Relaxed structures: Fm-3m Al(110) on Pn-3m SiC2N4(110)

11 cells of Al(110) on 2 of SiC2N4(110), with [3-3-2] along [1-10]; the film is strained by +0.7% and +0.7% in the plane and −0.3% along its normal. The learned potential PET-MAD placed the film on the substrate, for up to three pairs of terminations. DFT then relaxed up to 6 Å on each side of the interface, with the rest of the substrate held and the rest of the film rigid, and the same atoms of each slab alone.

The strained slab of Fm-3m Al(110) alone (Al99), relaxed in r2SCAN+rVV10:
99
Lattice="0 9.3895 0 -13.2788 0 0 0 0 25.6" pbc="T T F"
Al -0.63 0.179 7.155
Al -5.458 1.032 7.156
Al -10.287 1.886 7.155
Al -1.837 2.739 7.156
Al -6.666 3.593 7.156
Al -11.494 4.447 7.156
Al -3.044 5.3 7.156
Al -7.873 6.154 7.155
Al -12.701 7.007 7.156
Al -4.251 7.861 7.156
Al -9.08 8.715 7.156
Al -3.044 0.606 8.506
Al -7.873 1.459 8.506
Al -12.701 2.313 8.506
Al -4.251 3.167 8.506
Al -9.08 4.02 8.506
Al -0.63 4.874 8.506
Al -5.458 5.727 8.506
Al -10.287 6.581 8.506
Al -1.837 7.434 8.506
Al -6.666 8.288 8.506
Al -11.494 9.142 8.506
Al -0.63 0.179 9.946
Al -5.459 1.033 9.946
Al -10.287 1.887 9.946
Al -1.837 2.74 9.946
Al -6.666 3.594 9.946
Al -11.495 4.447 9.946
Al -3.044 5.301 9.946
Al -7.873 6.154 9.946
Al -12.702 7.008 9.946
Al -4.252 7.862 9.946
Al -9.08 8.715 9.946
Al -3.044 0.607 11.362
Al -7.873 1.46 11.362
Al -12.702 2.314 11.362
Al -4.252 3.167 11.362
Al -9.08 4.021 11.362
Al -0.63 4.875 11.362
Al -5.459 5.728 11.362
Al -10.287 6.582 11.362
Al -1.837 7.435 11.362
Al -6.666 8.289 11.362
Al -11.495 9.143 11.362
Al -0.63 0.181 12.794
Al -5.459 1.034 12.794
Al -10.287 1.888 12.794
Al -1.837 2.741 12.794
Al -6.666 3.595 12.794
Al -11.495 4.449 12.794
Al -3.045 5.302 12.794
Al -7.873 6.156 12.794
Al -12.702 7.009 12.794
Al -4.252 7.863 12.794
Al -9.08 8.717 12.794
Al -3.046 0.605 14.226
Al -7.875 1.459 14.226
Al -12.704 2.312 14.226
Al -4.253 3.166 14.226
Al -9.082 4.019 14.226
Al -0.632 4.873 14.226
Al -5.46 5.727 14.226
Al -10.289 6.58 14.226
Al -1.839 7.434 14.226
Al -6.668 8.287 14.226
Al -11.496 9.141 14.226
Al -0.631 0.177 15.589
Al -5.459 1.03 15.589
Al -10.288 1.884 15.589
Al -1.838 2.737 15.589
Al -6.667 3.591 15.589
Al -11.495 4.445 15.589
Al -3.045 5.298 15.589
Al -7.874 6.152 15.589
Al -12.702 7.005 15.589
Al -4.252 7.859 15.589
Al -9.081 8.713 15.589
Al -3.044 0.6 17.055
Al -7.873 1.454 17.055
Al -12.701 2.307 17.055
Al -4.251 3.161 17.055
Al -9.08 4.014 17.055
Al -0.63 4.868 17.055
Al -5.458 5.721 17.055
Al -10.287 6.575 17.055
Al -1.837 7.429 17.055
Al -6.665 8.282 17.055
Al -11.494 9.136 17.055
Al -0.628 0.171 18.356
Al -5.457 1.025 18.356
Al -10.285 1.878 18.356
Al -1.835 2.732 18.356
Al -6.664 3.585 18.356
Al -11.492 4.439 18.356
Al -3.042 5.293 18.356
Al -7.871 6.146 18.356
Al -12.7 7 18.356
Al -4.25 7.853 18.356
Al -9.078 8.707 18.356
